Relaxed surfaces of BaV4O8 (C2/m)

Miller indices refer to the conventional cell with roughly a = 10.1 Å, b = 6.1 Å, c = 8.1 Å, beta = 127.9°. A slab's termination, or an adsorbate's site, needn't be the most stable one. Unless it was free, the lattice is the bulk crystal's, which may come from another functional.

A (001) slab with H added as an adsorbate (Ba4HO32V16, net moment 25 μB), relaxed in r2SCAN+U with the first 17 atoms held:
53
Lattice="5.8335 0 0 -0.2309 10.2338 0 0 0 28.4861" pbc="T T F"
Ba 0.122 0.129 7.101
O 5.749 3.277 8.687
O 1.358 5.982 8.705
O 2.864 3.326 8.795
O 4.206 5.92 8.79
O 5.63 8.62 8.846
O 4.429 0.748 8.889
O 2.685 8.57 8.862
O 1.39 0.776 8.979
V 4.419 2.604 9.643
V 1.33 7.634 9.649
V -0.075 5.104 9.734
V 2.828 5.084 9.658
V 1.431 2.526 9.895
V 4.212 7.632 9.863
V 2.936 0.01 10.014
V 5.514 10.165 10.222
O 4.3 4.219 10.742
O 1.429 4.297 10.738
O 2.709 6.752 10.761
O -0.061 6.854 10.759
O 3.008 1.72 10.86
O 5.753 1.733 10.926
O 1.265 9.311 10.949
O 4.206 9.293 11.069
Ba 4.271 2.752 12.995
Ba 1.392 7.524 12.985
O 4.435 0.791 15.02
O 1.482 0.789 15.053
O 1.337 5.926 15.136
O -0.132 8.401 15.088
O 2.911 3.282 15.229
O 4.283 5.851 15.225
O 2.619 8.448 15.155
O 5.675 3.264 15.282
V -0.097 10.151 15.804
V 4.164 7.582 16.113
V 2.745 10.117 16.086
V 2.807 5.028 16.212
V -0.018 5.063 16.164
V 4.299 2.311 16.262
V 1.428 2.495 16.257
V 1.216 7.496 16.343
O 1.208 9.318 17.149
O 4.241 9.353 17.072
O -0.016 1.442 17.182
O 1.372 4.163 17.224
O 2.754 6.764 17.195
O 2.943 1.522 17.259
O 4.336 4.125 17.315
O -0.135 6.827 17.294
H 4.347 4.265 18.263
Ba 5.599 9.947 18.93

A (001) slab with H added as an adsorbate (Ba4HO32V16, net moment 25 μB), relaxed in r2SCAN+U with the first 17 atoms held:
53
Lattice="5.8335 0 0 -0.2309 10.2338 0 0 0 28.4861" pbc="T T F"
Ba 0.122 0.129 7.101
O 5.749 3.277 8.687
O 1.358 5.982 8.705
O 2.864 3.326 8.795
O 4.206 5.92 8.79
O 5.63 8.62 8.846
O 4.429 0.748 8.889
O 2.685 8.57 8.862
O 1.39 0.776 8.979
V 4.419 2.604 9.643
V 1.33 7.634 9.649
V -0.075 5.104 9.734
V 2.828 5.084 9.658
V 1.431 2.526 9.895
V 4.212 7.632 9.863
V 2.936 0.01 10.014
V 5.514 10.165 10.222
O 4.3 4.219 10.74
O 1.43 4.297 10.739
O 2.71 6.752 10.761
O -0.059 6.855 10.761
O 3.007 1.72 10.859
O 5.752 1.733 10.925
O 1.267 9.309 10.949
O 4.206 9.294 11.07
Ba 4.247 2.739 12.988
Ba 1.406 7.524 12.991
O 1.561 0.995 14.872
O 4.458 1.002 15.036
O 4.416 6.071 15.107
O 0 8.567 15.054
O 2.718 8.57 15.106
O -0.034 3.434 15.214
O 3.004 3.529 15.253
O 1.451 6.035 15.26
V 0.227 0.12 15.745
V 3.02 0.054 15.938
V 1.499 2.602 16.09
V 4.3 7.773 16.065
V -0.082 5.211 16.167
V 3.016 5.259 16.238
V 4.407 2.654 16.343
V 1.346 7.684 16.338
O 4.334 9.531 16.964
O 0.113 1.646 17.144
O 3.029 1.722 17.13
O 1.334 9.543 17.085
O 2.91 6.979 17.201
O 1.468 4.325 17.267
O 4.418 4.347 17.298
O -0.007 7.037 17.288
H 1.439 4.319 18.224
Ba 5.602 10.044 18.847

A (001) slab with H added as an adsorbate (Ba4HO32V16, net moment 25 μB), relaxed in r2SCAN+U with the first 17 atoms held:
53
Lattice="5.8335 0 0 -0.2309 10.2338 0 0 0 28.4861" pbc="T T F"
Ba 0.122 0.129 7.101
O 5.749 3.277 8.687
O 1.358 5.982 8.705
O 2.864 3.326 8.795
O 4.206 5.92 8.79
O 5.63 8.62 8.846
O 4.429 0.748 8.889
O 2.685 8.57 8.862
O 1.39 0.776 8.979
V 4.419 2.604 9.643
V 1.33 7.634 9.649
V -0.075 5.104 9.734
V 2.828 5.084 9.658
V 1.431 2.526 9.895
V 4.212 7.632 9.863
V 2.936 0.01 10.014
V 5.514 10.165 10.222
O 4.299 4.22 10.738
O 1.431 4.297 10.737
O 2.707 6.754 10.764
O -0.057 6.856 10.764
O 3.008 1.719 10.855
O 5.753 1.731 10.923
O 1.266 9.312 10.952
O 4.205 9.292 11.07
Ba 4.277 2.75 12.986
Ba 1.417 7.555 12.996
O 1.356 0.932 15.032
O 5.605 8.602 15.011
O 4.261 0.939 15.051
O 2.762 3.46 15.092
O 5.572 3.451 15.223
O 1.174 6.101 15.232
O 4.097 6.089 15.238
O 2.613 8.484 15.269
V 5.821 0.154 15.786
V 2.891 0.045 16.124
V 4.179 7.784 16.124
V 1.367 2.727 16.161
V 2.653 5.159 16.17
V 4.141 2.662 16.309
V 5.554 5.183 16.265
V 1.015 7.737 16.296
O 5.742 1.733 17.091
O 1.096 9.519 17.129
O 4.244 9.524 17.119
O 2.81 1.689 17.213
O 1.223 4.31 17.198
O 4.089 4.31 17.243
O 2.641 6.93 17.303
O 5.509 6.99 17.325
H 2.775 6.766 18.238
Ba -0.004 0.225 18.908

A (001) slab with H added as an adsorbate (Ba4HO32V16, net moment 25 μB), relaxed in r2SCAN+U with the first 17 atoms held:
53
Lattice="5.8335 0 0 -0.2309 10.2338 0 0 0 28.4861" pbc="T T F"
Ba 0.122 0.129 7.101
O 5.749 3.277 8.687
O 1.358 5.982 8.705
O 2.864 3.326 8.795
O 4.206 5.92 8.79
O 5.63 8.62 8.846
O 4.429 0.748 8.889
O 2.685 8.57 8.862
O 1.39 0.776 8.979
V 4.419 2.604 9.643
V 1.33 7.634 9.649
V -0.075 5.104 9.734
V 2.828 5.084 9.658
V 1.431 2.526 9.895
V 4.212 7.632 9.863
V 2.936 0.01 10.014
V 5.514 10.165 10.222
O 4.3 4.218 10.739
O 1.431 4.296 10.735
O 2.709 6.756 10.764
O -0.057 6.859 10.763
O 3.005 1.719 10.857
O 5.753 1.732 10.925
O 1.266 9.315 10.952
O 4.207 9.297 11.074
Ba 4.25 2.703 12.977
Ba 1.436 7.585 13.012
O 1.523 1.049 14.962
O 4.452 1.031 15.089
O -0.024 3.481 15.128
O 2.759 8.697 15.122
O 3.035 3.622 15.182
O 4.263 6.088 15.234
O -0.028 8.627 15.155
O 1.393 6.113 15.25
V 0.205 0.194 15.821
V 3.014 0.156 16.085
V 1.537 2.738 16.103
V -0.077 5.179 16.125
V 4.258 7.834 16.15
V 4.413 2.755 16.297
V 2.858 5.268 16.295
V 1.455 7.859 16.297
O 0.094 1.805 17.133
O 4.343 9.592 17.105
O 3.032 1.851 17.156
O 1.462 4.427 17.168
O 1.298 9.682 17.198
O 4.358 4.413 17.265
O -0.076 6.943 17.308
O 2.877 6.997 17.265
H 5.56 6.694 18.211
Ba 5.825 0.25 18.928

A (001) slab with H added as an adsorbate (Ba4HO32V16, net moment 25 μB), relaxed in r2SCAN+U with the first 17 atoms held:
53
Lattice="5.8335 0 0 -0.2309 10.2338 0 0 0 28.4861" pbc="T T F"
Ba 0.122 0.129 7.101
O 5.749 3.277 8.687
O 1.358 5.982 8.705
O 2.864 3.326 8.795
O 4.206 5.92 8.79
O 5.63 8.62 8.846
O 4.429 0.748 8.889
O 2.685 8.57 8.862
O 1.39 0.776 8.979
V 4.419 2.604 9.643
V 1.33 7.634 9.649
V -0.075 5.104 9.734
V 2.828 5.084 9.658
V 1.431 2.526 9.895
V 4.212 7.632 9.863
V 2.936 0.01 10.014
V 5.514 10.165 10.222
O 4.3 4.215 10.743
O 1.429 4.298 10.735
O 2.709 6.753 10.76
O -0.06 6.855 10.759
O 3.008 1.718 10.861
O 5.753 1.732 10.926
O 1.266 9.312 10.947
O 4.206 9.293 11.071
Ba 4.272 2.704 13.019
Ba 1.402 7.555 12.966
O 1.381 0.848 14.962
O 4.345 0.8 15.019
O 1.392 5.954 15.138
O -0.144 8.398 15.057
O 2.879 3.365 15.243
O 2.631 8.412 15.155
O 5.695 3.378 15.303
O 4.255 5.784 15.296
V -0.151 10.196 15.77
V 2.683 10.165 16.039
V 4.209 7.59 16.126
V 1.392 2.507 16.209
V -0.021 5.068 16.232
V 2.731 5.077 16.217
V 4.259 2.399 16.324
V 1.25 7.561 16.29
O 4.238 9.339 17.041
O 1.179 9.349 17.097
O 2.809 1.518 17.217
O 5.784 1.48 17.169
O 2.754 6.779 17.188
O 1.441 4.241 17.271
O -0.078 6.82 17.277
O 4.272 4.211 17.368
H 4.22 4.377 18.31
Ba 5.56 9.995 18.893

A (001) slab with H added as an adsorbate (Ba4HO32V16, net moment 25 μB), relaxed in r2SCAN+U with the first 17 atoms held:
53
Lattice="5.8335 0 0 -0.2309 10.2338 0 0 0 28.4861" pbc="T T F"
Ba 0.122 0.129 7.101
O 5.749 3.277 8.687
O 1.358 5.982 8.705
O 2.864 3.326 8.795
O 4.206 5.92 8.79
O 5.63 8.62 8.846
O 4.429 0.748 8.889
O 2.685 8.57 8.862
O 1.39 0.776 8.979
V 4.419 2.604 9.643
V 1.33 7.634 9.649
V -0.075 5.104 9.734
V 2.828 5.084 9.658
V 1.431 2.526 9.895
V 4.212 7.632 9.863
V 2.936 0.01 10.014
V 5.514 10.165 10.222
O 4.3 4.219 10.739
O 1.43 4.297 10.739
O 2.708 6.752 10.762
O -0.06 6.853 10.761
O 3.008 1.72 10.859
O 5.752 1.734 10.924
O 1.266 9.307 10.95
O 4.207 9.293 11.068
Ba 4.259 2.748 12.993
Ba 1.385 7.515 12.982
O 1.482 0.988 14.883
O 4.415 0.997 15.032
O -0.038 8.58 15.033
O 4.349 6.085 15.069
O 2.669 8.558 15.107
O -0.05 3.518 15.235
O 2.94 3.541 15.226
O 1.436 5.989 15.282
V 0.172 0.135 15.747
V 2.972 0.089 15.993
V 4.283 7.795 16.038
V 1.466 2.617 16.124
V 3.03 5.246 16.197
V 5.702 5.197 16.179
V 4.349 2.623 16.343
V 1.362 7.706 16.299
O 4.297 9.513 16.987
O 0.054 1.643 17.147
O 1.253 9.515 17.087
O 2.883 1.685 17.166
O -0.028 6.982 17.183
O 2.902 6.959 17.165
O 1.461 4.353 17.268
O 4.353 4.422 17.303
H 1.481 4.381 18.225
Ba 5.571 10.13 18.86
